Relaxed structures from a DFT study of Al on Si's site at the Si core of the basal 30° Shockley partial in SiC (P63mc)

They can include metastable forms and reference structures, such as a clean host or a free molecule. Learned potentials proposed many of the starting structures, and made any amorphous part.

The defect in the perfect supercell (AlC448Si447, charge -1), relaxed in r2SCAN:
896
Lattice="18.6574 -20.1532 -1.5388 18.6574 20.1532 1.5388 0 0 12.3107" pbc="T T T"
Si 17.771 -17.634 0
C 17.768 -15.735 0
Si 15.993 -15.117 0
Si 21.323 -15.117 0
C 15.991 -13.226 0
C 21.323 -13.225 0
Si 14.215 -12.597 0
Si 19.546 -12.597 0
Si 24.876 -12.597 0
C 14.215 -10.701 0
C 19.546 -10.7 0
C 24.876 -10.701 0
Si 10.661 -10.078 0
Si 15.992 -10.078 0
Si 21.323 -10.078 0
Si 26.653 -10.078 0
C 10.662 -8.19 0
C 15.992 -8.189 0
C 21.323 -8.189 0
C 26.653 -8.189 0
Si 7.107 -7.558 0
Si 12.438 -7.558 0
Si 17.769 -7.558 0
Si 23.1 -7.558 0
Si 28.431 -7.558 0
C 7.112 -5.665 -0.001
C 12.44 -5.664 0
C 17.769 -5.663 0
C 23.099 -5.663 0
C 28.429 -5.664 0
Si 5.332 -5.038 0.002
Si 10.662 -5.04 0
Si 15.992 -5.04 0
Si 21.323 -5.04 0
Si 26.654 -5.04 0
Si 31.986 -5.039 0
C 5.349 -3.151 -0.009
C 10.664 -3.151 0
C 15.993 -3.151 0
C 21.322 -3.151 0
C 26.652 -3.151 0
C 31.981 -3.151 0
Si 3.56 -2.529 0.013
Si 8.885 -2.521 0
Si 14.215 -2.52 0
Si 19.546 -2.52 0
Si 24.877 -2.52 0
Si 30.208 -2.521 0
C 3.555 -0.625 0.002
C 8.886 -0.625 0
C 14.216 -0.625 0
C 19.546 -0.625 0
C 24.876 -0.625 0
C 30.206 -0.625 0
C 35.538 -0.625 -0.001
Si 0.007 0.006 0.012
Si 5.325 -0.005 0.001
Si 10.66 -0.002 0
Si 15.992 -0.001 0
Si 21.323 -0.001 0
Si 26.654 -0.002 0
Si 31.987 -0.004 0.001
C 18.652 -18.249 1.547
Si 20.433 -17.634 1.537
C 15.103 -15.739 1.539
C 20.434 -15.735 1.539
Si 18.657 -15.117 1.54
C 13.326 -13.227 1.539
C 18.657 -13.225 1.539
C 23.989 -13.226 1.539
Si 16.881 -12.597 1.539
Si 22.211 -12.597 1.539
C 11.55 -10.702 1.539
C 16.88 -10.701 1.539
C 22.211 -10.701 1.539
Si 13.326 -10.078 1.539
Si 18.657 -10.078 1.539
Si 23.988 -10.078 1.539
C 7.997 -8.191 1.539
C 13.327 -8.189 1.539
C 18.657 -8.189 1.539
C 23.988 -8.189 1.539
C 29.318 -8.19 1.539
Si 9.773 -7.558 1.539
Si 15.104 -7.558 1.539
Si 20.434 -7.558 1.539
Si 25.765 -7.558 1.539
C 9.776 -5.664 1.539
C 15.104 -5.663 1.539
C 20.434 -5.663 1.539
C 25.764 -5.664 1.539
C 31.095 -5.664 1.539
Si 7.997 -5.04 1.539
Si 13.327 -5.04 1.539
Si 18.657 -5.04 1.539
Si 23.988 -5.04 1.539
Si 29.32 -5.04 1.539
C 8.002 -3.152 1.539
C 13.328 -3.151 1.539
C 18.658 -3.151 1.539
C 23.987 -3.151 1.539
C 29.317 -3.151 1.539
Si 6.22 -2.523 1.539
Si 11.55 -2.52 1.539
Si 16.881 -2.52 1.539
Si 22.211 -2.52 1.539
Si 27.542 -2.52 1.539
Si 32.879 -2.522 1.539
C 6.221 -0.626 1.539
C 11.551 -0.625 1.539
C 16.881 -0.625 1.539
C 22.211 -0.625 1.539
C 27.541 -0.625 1.539
C 32.872 -0.625 1.539
C 0.889 -0.535 1.539
Si 2.652 0.006 1.539
Si 7.994 -0.003 1.539
Si 13.326 -0.002 1.539
Si 18.657 -0.001 1.539
Si 23.988 -0.001 1.539
Si 29.32 -0.002 1.539
Si 34.656 -0.008 1.539
C 2.675 1.903 1.539
C 7.997 1.887 1.539
C 13.327 1.887 1.539
C 18.657 1.887 1.539
C 23.988 1.887 1.539
C 29.318 1.887 1.539
C 34.65 1.887 1.539
Si 4.443 2.522 1.539
Si 9.772 2.517 1.539
Si 15.103 2.518 1.539
Si 20.434 2.519 1.539
Si 25.765 2.518 1.539
Si 31.098 2.517 1.539
C 4.446 4.419 1.539
C 9.773 4.413 1.539
C 15.104 4.412 1.539
C 20.434 4.413 1.539
C 25.765 4.413 1.539
C 31.095 4.413 1.539
Si 7.995 5.036 1.539
Si 13.326 5.037 1.539
Si 18.657 5.038 1.539
Si 23.988 5.037 1.539
Si 29.32 5.036 1.539
C 7.996 6.926 1.539
C 13.326 6.925 1.539
C 18.657 6.925 1.539
C 23.988 6.925 1.539
C 29.319 6.925 1.539
Si 11.55 7.557 1.539
Si 16.881 7.558 1.539
Si 22.211 7.558 1.539
Si 27.542 7.557 1.539
C 11.549 9.451 1.539
C 16.88 9.45 1.539
C 22.211 9.45 1.539
C 27.542 9.451 1.539
Si 13.327 10.076 1.539
Si 18.658 10.079 1.539
Si 23.988 10.076 1.538
C 13.326 11.963 1.539
C 18.657 11.963 1.538
C 23.99 11.96 1.537
Si 15.105 12.597 1.539
Si 20.433 12.603 1.54
C 15.102 14.489 1.539
C 20.434 14.491 1.54
Si 18.651 15.127 1.529
C 18.615 16.975 1.468
Si 16.888 17.624 1.527
Si 17.769 -17.631 3.079
C 17.767 -15.734 3.081
Si 15.992 -15.116 3.078
Si 21.322 -15.117 3.077
C 15.991 -13.226 3.078
C 21.323 -13.226 3.078
Si 14.215 -12.597 3.078
Si 19.546 -12.597 3.078
Si 24.876 -12.597 3.078
C 14.215 -10.701 3.078
C 19.546 -10.7 3.078
C 24.877 -10.701 3.078
Si 10.661 -10.078 3.078
Si 15.992 -10.078 3.078
Si 21.323 -10.078 3.078
Si 26.653 -10.078 3.078
C 10.662 -8.19 3.078
C 15.992 -8.189 3.078
C 21.323 -8.189 3.078
C 26.653 -8.189 3.078
Si 7.107 -7.558 3.078
Si 12.438 -7.558 3.078
Si 17.769 -7.558 3.078
Si 23.1 -7.558 3.078
Si 28.431 -7.558 3.078
C 7.112 -5.665 3.079
C 12.44 -5.664 3.078
C 17.769 -5.663 3.078
C 23.099 -5.663 3.078
C 28.429 -5.664 3.078
Si 5.332 -5.038 3.076
Si 10.662 -5.04 3.078
Si 15.992 -5.04 3.078
Si 21.323 -5.04 3.078
Si 26.654 -5.04 3.078
Si 31.986 -5.039 3.078
C 5.349 -3.151 3.087
C 10.664 -3.151 3.078
C 15.993 -3.151 3.078
C 21.322 -3.151 3.078
C 26.652 -3.151 3.078
C 31.981 -3.151 3.078
Si 3.56 -2.529 3.065
Si 8.885 -2.521 3.078
Si 14.215 -2.52 3.078
Si 19.546 -2.52 3.078
Si 24.877 -2.52 3.078
Si 30.208 -2.521 3.077
C 3.555 -0.625 3.076
C 8.886 -0.625 3.078
C 14.216 -0.625 3.078
C 19.546 -0.625 3.078
C 24.876 -0.625 3.078
C 30.206 -0.625 3.078
C 35.538 -0.625 3.079
Si 0.007 0.006 3.066
Si 5.325 -0.005 3.077
Si 10.66 -0.002 3.078
Si 15.992 -0.001 3.078
Si 21.323 -0.001 3.078
Si 26.654 -0.002 3.078
Si 31.987 -0.004 3.077
C 5.332 1.888 3.078
C 10.662 1.887 3.078
C 15.992 1.887 3.078
C 21.323 1.887 3.078
C 26.653 1.887 3.078
C 31.984 1.887 3.078
Si 7.106 2.517 3.078
Si 12.438 2.518 3.078
Si 17.769 2.519 3.078
Si 23.1 2.519 3.078
Si 28.431 2.518 3.078
Si 33.764 2.516 3.077
C 7.109 4.413 3.078
C 12.438 4.413 3.078
C 17.769 4.413 3.078
C 23.099 4.413 3.078
C 28.43 4.413 3.078
Si 5.331 5.037 3.078
Si 10.661 5.036 3.078
Si 15.992 5.037 3.078
Si 21.323 5.038 3.078
Si 26.654 5.037 3.078
Si 31.985 5.035 3.078
C 10.661 6.925 3.078
C 15.992 6.925 3.078
C 21.323 6.925 3.078
C 26.653 6.925 3.078
Si 8.884 7.556 3.078
Si 14.215 7.557 3.078
Si 19.546 7.558 3.078
Si 24.877 7.557 3.078
Si 30.207 7.556 3.078
C 24.877 9.45 3.078
C 8.884 9.451 3.078
C 14.215 9.451 3.078
C 19.546 9.45 3.078
Si 10.662 10.075 3.078
Si 15.993 10.078 3.078
Si 21.322 10.079 3.078
Si 26.653 10.075 3.078
C 15.992 11.963 3.078
C 21.324 11.963 3.078
Si 12.439 12.596 3.078
Si 17.77 12.602 3.078
Si 23.102 12.594 3.078
C 17.769 14.49 3.078
C 23.111 14.476 3.078
Si 15.997 15.118 3.078
Si 21.334 15.127 3.078
C 15.992 17.003 3.078
C 21.407 16.975 3.078
Al 19.546 17.637 3.078
C 18.656 -18.264 4.617
Si 20.433 -17.638 4.615
C 15.102 -15.739 4.617
C 20.434 -15.739 4.616
Si 18.657 -15.116 4.617
C 13.326 -13.227 4.617
C 18.658 -13.225 4.617
C 23.988 -13.227 4.617
Si 16.881 -12.597 4.617
Si 22.211 -12.597 4.617
C 11.55 -10.702 4.617
C 16.881 -10.701 4.617
C 22.211 -10.701 4.617
Si 13.326 -10.078 4.617
Si 18.657 -10.078 4.617
Si 23.988 -10.078 4.617
C 7.997 -8.19 4.617
C 13.327 -8.189 4.617
C 18.657 -8.189 4.617
C 23.988 -8.189 4.617
C 29.318 -8.19 4.617
Si 9.773 -7.558 4.617
Si 15.104 -7.558 4.617
Si 20.434 -7.558 4.617
Si 25.765 -7.558 4.617
C 9.776 -5.664 4.617
C 15.104 -5.663 4.617
C 20.434 -5.663 4.617
C 25.764 -5.664 4.616
C 31.094 -5.664 4.616
Si 7.997 -5.039 4.617
Si 13.327 -5.04 4.617
Si 18.658 -5.04 4.617
Si 23.988 -5.04 4.616
Si 29.319 -5.04 4.616
C 8.004 -3.151 4.62
C 13.329 -3.151 4.617
C 18.658 -3.151 4.617
C 23.987 -3.151 4.616
C 29.316 -3.151 4.616
Si 6.224 -2.521 4.618
Si 11.55 -2.52 4.617
Si 16.881 -2.52 4.617
Si 22.211 -2.52 4.616
Si 27.542 -2.52 4.616
Si 32.869 -2.522 4.62
C 0.886 -0.625 4.616
C 6.221 -0.625 4.617
C 11.551 -0.625 4.617
C 16.881 -0.625 4.617
C 22.211 -0.625 4.617
C 27.541 -0.625 4.617
C 32.87 -0.625 4.617
Si 2.662 -0.009 4.612
Si 7.994 -0.003 4.617
Si 13.326 -0.002 4.617
Si 18.657 -0.001 4.617
Si 23.988 -0.001 4.616
Si 29.32 -0.002 4.616
Si 34.654 -0.005 4.614
C 2.665 1.887 4.616
C 7.997 1.887 4.617
C 13.327 1.887 4.617
C 18.658 1.887 4.617
C 23.988 1.887 4.616
C 29.318 1.887 4.617
C 34.648 1.888 4.618
Si 4.44 2.516 4.615
Si 9.772 2.518 4.617
Si 15.103 2.518 4.617
Si 20.434 2.519 4.617
Si 25.765 2.518 4.616
Si 31.097 2.517 4.616
C 4.442 4.414 4.616
C 9.773 4.413 4.617
C 15.104 4.413 4.617
C 20.434 4.413 4.617
C 25.765 4.413 4.617
C 31.095 4.413 4.617
Si 7.995 5.036 4.617
Si 13.326 5.037 4.617
Si 18.657 5.038 4.617
Si 23.988 5.037 4.617
Si 29.319 5.036 4.617
C 7.996 6.926 4.617
C 13.326 6.925 4.617
C 18.657 6.925 4.617
C 23.988 6.925 4.617
C 29.319 6.925 4.617
Si 11.55 7.557 4.617
Si 16.881 7.558 4.617
Si 22.211 7.558 4.616
Si 27.542 7.557 4.617
C 11.549 9.451 4.617
C 16.88 9.45 4.617
C 22.211 9.45 4.617
C 27.542 9.451 4.617
Si 13.327 10.076 4.617
Si 18.658 10.079 4.616
Si 23.988 10.076 4.617
C 13.326 11.963 4.617
C 18.657 11.963 4.617
C 23.99 11.96 4.618
Si 15.105 12.597 4.617
Si 20.433 12.603 4.615
C 15.102 14.489 4.617
C 20.434 14.491 4.615
Si 18.651 15.127 4.626
Si 16.888 17.624 4.628
C 18.615 16.975 4.687
Si 17.77 -17.637 6.155
C 17.768 -15.739 6.155
Si 15.992 -15.118 6.155
Si 21.321 -15.118 6.155
C 15.992 -13.227 6.155
C 21.323 -13.227 6.155
Si 14.215 -12.597 6.155
Si 19.546 -12.596 6.155
Si 24.876 -12.597 6.155
C 14.215 -10.702 6.155
C 19.546 -10.7 6.155
C 24.876 -10.702 6.155
Si 10.661 -10.078 6.155
Si 15.992 -10.078 6.155
Si 21.323 -10.078 6.155
Si 26.653 -10.078 6.155
C 10.662 -8.19 6.156
C 15.992 -8.189 6.155
C 21.323 -8.189 6.155
C 26.653 -8.19 6.155
Si 7.107 -7.557 6.155
Si 12.438 -7.558 6.155
Si 17.769 -7.558 6.155
Si 23.1 -7.558 6.155
Si 28.43 -7.558 6.155
C 7.109 -5.663 6.155
C 12.44 -5.664 6.156
C 17.769 -5.663 6.155
C 23.099 -5.663 6.155
C 28.428 -5.664 6.155
Si 5.329 -5.038 6.154
Si 10.662 -5.04 6.156
Si 15.992 -5.04 6.155
Si 21.323 -5.04 6.155
Si 26.653 -5.04 6.155
Si 31.983 -5.04 6.156
C 5.333 -3.151 6.156
C 10.665 -3.151 6.157
C 15.993 -3.151 6.155
C 21.323 -3.151 6.155
C 26.651 -3.151 6.155
C 31.975 -3.151 6.158
Si 3.55 -2.522 6.151
Si 8.887 -2.52 6.156
Si 14.216 -2.52 6.155
Si 19.546 -2.52 6.155
Si 24.876 -2.52 6.155
Si 30.205 -2.521 6.157
C 3.554 -0.625 6.155
C 8.886 -0.625 6.156
C 14.216 -0.625 6.155
C 19.546 -0.625 6.155
C 24.875 -0.625 6.155
C 30.205 -0.625 6.156
C 35.537 -0.626 6.156
Si 0.002 -0.005 6.152
Si 5.328 -0.004 6.155
Si 10.661 -0.002 6.156
Si 15.992 -0.001 6.155
Si 21.323 -0.001 6.155
Si 26.654 -0.002 6.155
Si 31.985 -0.003 6.155
C 5.331 1.887 6.155
C 10.662 1.887 6.156
C 15.992 1.887 6.155
C 21.323 1.887 6.155
C 26.653 1.887 6.155
C 31.983 1.887 6.156
Si 7.106 2.517 6.155
Si 12.438 2.518 6.155
Si 17.769 2.519 6.155
Si 23.1 2.519 6.155
Si 28.431 2.518 6.155
Si 33.762 2.516 6.155
C 7.108 4.413 6.155
C 12.438 4.413 6.155
C 17.769 4.413 6.155
C 23.1 4.413 6.155
C 28.43 4.413 6.155
Si 5.329 5.035 6.155
Si 10.661 5.036 6.155
Si 15.992 5.037 6.155
Si 21.323 5.038 6.155
Si 26.654 5.037 6.155
Si 31.985 5.036 6.156
C 10.661 6.925 6.155
C 15.992 6.925 6.155
C 21.323 6.925 6.155
C 26.653 6.925 6.155
Si 8.884 7.556 6.155
Si 14.215 7.556 6.155
Si 19.546 7.558 6.155
Si 24.877 7.557 6.156
Si 30.207 7.556 6.155
C 14.214 9.449 6.155
C 19.546 9.45 6.155
C 24.877 9.45 6.156
C 8.884 9.451 6.155
Si 10.662 10.075 6.155
Si 15.992 10.075 6.155
Si 21.322 10.078 6.155
Si 26.653 10.075 6.156
C 15.989 11.959 6.156
C 21.323 11.963 6.155
Si 12.439 12.595 6.155
Si 17.767 12.594 6.158
Si 23.098 12.597 6.154
C 17.762 14.475 6.163
C 23.101 14.489 6.155
Si 15.992 15.114 6.158
Si 21.319 15.118 6.151
C 15.974 17.002 6.164
C 21.323 17.003 6.154
Si 19.531 17.624 6.152
C 18.656 -18.264 7.694
Si 20.433 -17.638 7.696
C 15.102 -15.739 7.694
C 20.434 -15.739 7.694
Si 18.657 -15.116 7.694
C 13.326 -13.227 7.694
C 18.658 -13.225 7.694
C 23.988 -13.227 7.694
Si 16.881 -12.597 7.694
Si 22.211 -12.597 7.694
C 11.55 -10.702 7.694
C 16.881 -10.701 7.694
C 22.211 -10.701 7.694
Si 13.327 -10.078 7.694
Si 18.657 -10.078 7.694
Si 23.988 -10.078 7.694
C 7.997 -8.19 7.694
C 13.327 -8.189 7.694
C 18.657 -8.189 7.694
C 23.988 -8.189 7.694
C 29.317 -8.19 7.694
Si 9.772 -7.558 7.694
Si 15.104 -7.558 7.694
Si 20.434 -7.558 7.694
Si 25.765 -7.558 7.694
C 9.774 -5.664 7.694
C 15.105 -5.663 7.694
C 20.434 -5.663 7.694
C 25.764 -5.664 7.694
C 31.092 -5.665 7.694
Si 7.995 -5.039 7.694
Si 13.327 -5.04 7.694
Si 18.658 -5.04 7.694
Si 23.988 -5.04 7.694
Si 29.318 -5.04 7.694
C 7.998 -3.151 7.694
C 13.329 -3.151 7.694
C 18.658 -3.151 7.694
C 23.987 -3.151 7.694
C 29.313 -3.151 7.694
Si 6.217 -2.521 7.694
Si 11.552 -2.52 7.694
Si 16.881 -2.52 7.694
Si 22.211 -2.52 7.694
Si 27.54 -2.52 7.694
Si 32.87 -2.522 7.694
C 0.888 -0.624 7.694
C 6.22 -0.625 7.694
C 11.552 -0.625 7.694
C 16.881 -0.625 7.694
C 22.211 -0.625 7.694
C 27.54 -0.625 7.694
C 32.871 -0.626 7.694
Si 2.664 -0.005 7.694
Si 7.995 -0.003 7.694
Si 13.327 -0.001 7.694
Si 18.657 -0.001 7.694
Si 23.988 -0.001 7.694
Si 29.319 -0.002 7.694
Si 34.652 -0.004 7.694
C 2.665 1.887 7.694
C 7.996 1.887 7.694
C 13.327 1.887 7.694
C 18.658 1.887 7.694
C 23.988 1.887 7.694
C 29.318 1.887 7.694
C 34.648 1.887 7.694
Si 4.44 2.516 7.694
Si 9.772 2.517 7.694
Si 15.104 2.518 7.694
Si 20.434 2.519 7.694
Si 25.765 2.518 7.694
Si 31.096 2.517 7.694
C 4.442 4.413 7.694
C 9.773 4.413 7.694
C 15.104 4.412 7.694
C 20.434 4.413 7.694
C 25.765 4.413 7.694
C 31.095 4.413 7.694
Si 7.995 5.036 7.694
Si 13.326 5.037 7.694
Si 18.658 5.037 7.694
Si 23.988 5.037 7.694
Si 29.319 5.036 7.694
C 7.996 6.925 7.694
C 13.326 6.925 7.694
C 18.658 6.924 7.694
C 23.988 6.925 7.694
C 29.318 6.925 7.694
Si 11.55 7.556 7.694
Si 16.881 7.557 7.694
Si 22.211 7.558 7.694
Si 27.542 7.557 7.694
C 16.88 9.449 7.694
C 11.549 9.45 7.694
C 22.211 9.451 7.694
C 27.542 9.451 7.694
Si 13.327 10.075 7.694
Si 18.658 10.075 7.695
Si 23.988 10.077 7.694
C 13.325 11.962 7.694
C 18.658 11.959 7.696
C 23.988 11.964 7.694
Si 15.104 12.595 7.694
Si 20.433 12.598 7.694
C 15.099 14.487 7.696
C 20.433 14.489 7.694
Si 18.654 15.115 7.694
C 18.656 17.002 7.706
Si 16.88 17.629 7.694
Si 17.769 -17.631 9.232
C 17.767 -15.734 9.23
Si 15.992 -15.116 9.232
Si 21.322 -15.117 9.233
C 15.991 -13.226 9.233
C 21.323 -13.226 9.233
Si 14.215 -12.597 9.233
Si 19.546 -12.597 9.233
Si 24.876 -12.597 9.233
C 14.215 -10.701 9.233
C 19.546 -10.7 9.233
C 24.876 -10.701 9.233
Si 10.661 -10.078 9.233
Si 15.992 -10.078 9.233
Si 21.323 -10.078 9.233
Si 26.653 -10.078 9.233
C 10.662 -8.19 9.233
C 15.992 -8.189 9.233
C 21.323 -8.189 9.233
C 26.653 -8.189 9.233
Si 7.107 -7.557 9.233
Si 12.438 -7.558 9.233
Si 17.769 -7.558 9.233
Si 23.1 -7.558 9.233
Si 28.43 -7.558 9.233
C 7.109 -5.663 9.233
C 12.44 -5.664 9.233
C 17.769 -5.663 9.233
C 23.099 -5.663 9.233
C 28.428 -5.664 9.233
Si 5.329 -5.038 9.234
Si 10.662 -5.04 9.233
Si 15.992 -5.04 9.233
Si 21.323 -5.04 9.233
Si 26.653 -5.04 9.233
Si 31.983 -5.04 9.232
C 5.333 -3.151 9.233
C 10.665 -3.151 9.232
C 15.993 -3.151 9.233
C 21.323 -3.151 9.233
C 26.651 -3.151 9.233
C 31.975 -3.151 9.231
Si 3.55 -2.522 9.237
Si 8.887 -2.52 9.232
Si 14.216 -2.52 9.233
Si 19.546 -2.52 9.233
Si 24.876 -2.52 9.233
Si 30.205 -2.521 9.232
C 3.554 -0.625 9.233
C 8.886 -0.625 9.233
C 14.216 -0.625 9.233
C 19.546 -0.625 9.233
C 24.875 -0.625 9.233
C 30.205 -0.625 9.233
C 35.537 -0.626 9.233
Si 0.002 -0.005 9.237
Si 5.328 -0.004 9.234
Si 10.661 -0.002 9.233
Si 15.992 -0.001 9.233
Si 21.323 -0.001 9.233
Si 26.654 -0.002 9.233
Si 31.985 -0.003 9.233
C 5.331 1.887 9.233
C 10.662 1.887 9.233
C 15.992 1.887 9.233
C 21.323 1.887 9.233
C 26.653 1.887 9.233
C 31.983 1.887 9.233
Si 7.106 2.517 9.233
Si 12.438 2.518 9.233
Si 17.769 2.519 9.233
Si 23.1 2.519 9.233
Si 28.431 2.518 9.233
Si 33.762 2.516 9.233
C 7.108 4.413 9.233
C 12.438 4.413 9.233
C 17.769 4.413 9.233
C 23.1 4.412 9.233
C 28.43 4.413 9.233
Si 5.329 5.035 9.233
Si 10.661 5.036 9.233
Si 15.992 5.037 9.233
Si 21.323 5.037 9.233
Si 26.654 5.037 9.233
Si 31.985 5.036 9.233
C 10.661 6.925 9.233
C 15.992 6.924 9.233
C 21.323 6.925 9.233
C 26.653 6.925 9.233
Si 8.884 7.556 9.233
Si 14.215 7.557 9.233
Si 19.546 7.557 9.233
Si 24.876 7.557 9.233
Si 30.207 7.556 9.233
C 14.215 9.45 9.233
C 19.547 9.448 9.233
C 8.884 9.451 9.233
C 24.877 9.451 9.233
Si 10.661 10.075 9.233
Si 15.992 10.075 9.233
Si 21.323 10.077 9.233
Si 26.653 10.076 9.233
C 15.991 11.961 9.233
C 21.323 11.963 9.233
Si 12.438 12.595 9.233
Si 17.769 12.595 9.233
Si 23.098 12.597 9.233
C 17.766 14.486 9.233
C 23.1 14.49 9.233
Si 15.991 15.113 9.233
Si 21.319 15.116 9.233
C 15.986 17 9.233
C 21.324 17.003 9.233
Si 19.542 17.631 9.233
C 18.652 -18.249 10.763
Si 20.433 -17.634 10.774
C 15.103 -15.739 10.772
C 20.434 -15.735 10.771
Si 18.657 -15.117 10.771
C 13.326 -13.227 10.772
C 18.657 -13.225 10.772
C 23.989 -13.226 10.771
Si 16.881 -12.597 10.772
Si 22.211 -12.597 10.772
C 11.55 -10.702 10.772
C 16.88 -10.701 10.772
C 22.211 -10.701 10.772
Si 13.326 -10.078 10.772
Si 18.657 -10.078 10.772
Si 23.988 -10.078 10.772
C 7.997 -8.19 10.771
C 13.327 -8.189 10.772
C 18.657 -8.189 10.772
C 23.988 -8.189 10.772
C 29.318 -8.19 10.772
Si 9.773 -7.558 10.772
Si 15.104 -7.558 10.772
Si 20.434 -7.558 10.772
Si 25.765 -7.558 10.772
C 9.776 -5.664 10.771
C 15.105 -5.663 10.772
C 20.434 -5.663 10.772
C 25.764 -5.664 10.772
C 31.094 -5.664 10.772
Si 7.997 -5.039 10.772
Si 13.327 -5.04 10.772
Si 18.658 -5.04 10.772
Si 23.988 -5.04 10.772
Si 29.319 -5.04 10.772
C 8.004 -3.151 10.769
C 13.329 -3.151 10.772
C 18.658 -3.151 10.772
C 23.987 -3.151 10.772
C 29.316 -3.151 10.772
Si 6.224 -2.521 10.77
Si 11.55 -2.52 10.772
Si 16.881 -2.52 10.772
Si 22.211 -2.52 10.772
Si 27.542 -2.52 10.772
Si 32.869 -2.522 10.768
C 0.886 -0.625 10.773
C 6.221 -0.625 10.771
C 11.551 -0.625 10.772
C 16.881 -0.625 10.772
C 22.211 -0.625 10.772
C 27.541 -0.625 10.772
C 32.87 -0.625 10.771
Si 2.662 -0.009 10.777
Si 7.994 -0.003 10.772
Si 13.326 -0.002 10.772
Si 18.657 -0.001 10.772
Si 23.988 -0.001 10.772
Si 29.32 -0.002 10.772
Si 34.654 -0.005 10.775
C 2.665 1.887 10.773
C 7.997 1.887 10.772
C 13.327 1.887 10.772
C 18.658 1.887 10.772
C 23.988 1.887 10.772
C 29.318 1.887 10.772
C 34.648 1.888 10.771
Si 4.44 2.516 10.773
Si 9.772 2.518 10.772
Si 15.103 2.518 10.772
Si 20.434 2.519 10.772
Si 25.765 2.518 10.772
Si 31.097 2.517 10.772
C 4.442 4.414 10.772
C 9.773 4.413 10.772
C 15.104 4.412 10.772
C 20.434 4.413 10.772
C 25.765 4.413 10.772
C 31.095 4.413 10.772
Si 7.995 5.036 10.772
Si 13.326 5.037 10.772
Si 18.658 5.037 10.772
Si 23.988 5.037 10.772
Si 29.319 5.036 10.772
C 7.996 6.926 10.772
C 13.326 6.925 10.772
C 18.658 6.924 10.772
C 23.988 6.925 10.772
C 29.319 6.925 10.772
Si 11.55 7.556 10.772
Si 16.881 7.557 10.772
Si 22.211 7.558 10.772
Si 27.542 7.557 10.772
C 16.88 9.449 10.772
C 11.549 9.45 10.772
C 22.211 9.451 10.772
C 27.542 9.451 10.772
Si 13.327 10.075 10.772
Si 18.658 10.075 10.771
Si 23.988 10.077 10.772
C 13.325 11.962 10.772
C 18.658 11.959 10.771
C 23.988 11.964 10.772
Si 15.103 12.595 10.772
Si 20.433 12.598 10.773
C 15.099 14.487 10.771
C 20.433 14.489 10.772
Si 18.654 15.115 10.772
C 18.656 17.002 10.76
Si 16.88 17.629 10.772
C 5.332 1.888 12.311
C 10.662 1.887 12.311
C 15.992 1.887 12.311
C 21.323 1.887 12.311
C 26.653 1.887 12.311
C 31.984 1.887 12.311
Si 7.106 2.517 12.31
Si 12.438 2.518 12.311
Si 17.769 2.519 12.311
Si 23.1 2.519 12.311
Si 28.431 2.518 12.311
Si 33.764 2.516 12.311
C 7.109 4.413 12.311
C 12.438 4.413 12.311
C 17.769 4.413 12.311
C 23.1 4.413 12.311
C 28.43 4.413 12.311
Si 5.331 5.037 12.311
Si 10.661 5.036 12.311
Si 15.992 5.037 12.311
Si 21.323 5.038 12.311
Si 26.654 5.037 12.311
Si 31.985 5.035 12.311
C 10.661 6.925 12.311
C 15.992 6.925 12.311
C 21.323 6.925 12.311
C 26.653 6.925 12.311
Si 8.884 7.556 12.311
Si 14.215 7.556 12.311
Si 19.546 7.558 12.311
Si 24.877 7.557 12.31
Si 30.207 7.556 12.311
C 14.214 9.449 12.311
C 19.546 9.45 12.311
C 24.877 9.45 12.31
C 8.884 9.451 12.311
Si 10.661 10.075 12.311
Si 15.992 10.075 12.311
Si 21.322 10.078 12.311
Si 26.653 10.075 12.31
C 15.989 11.959 12.31
C 21.323 11.963 12.311
Si 12.439 12.595 12.311
Si 17.767 12.594 12.308
Si 23.098 12.597 12.312
C 17.762 14.475 12.303
C 23.101 14.489 12.311
Si 15.992 15.114 12.308
Si 21.319 15.119 12.315
C 15.974 17.001 12.302
C 21.323 17.003 12.312
Si 19.531 17.624 12.314
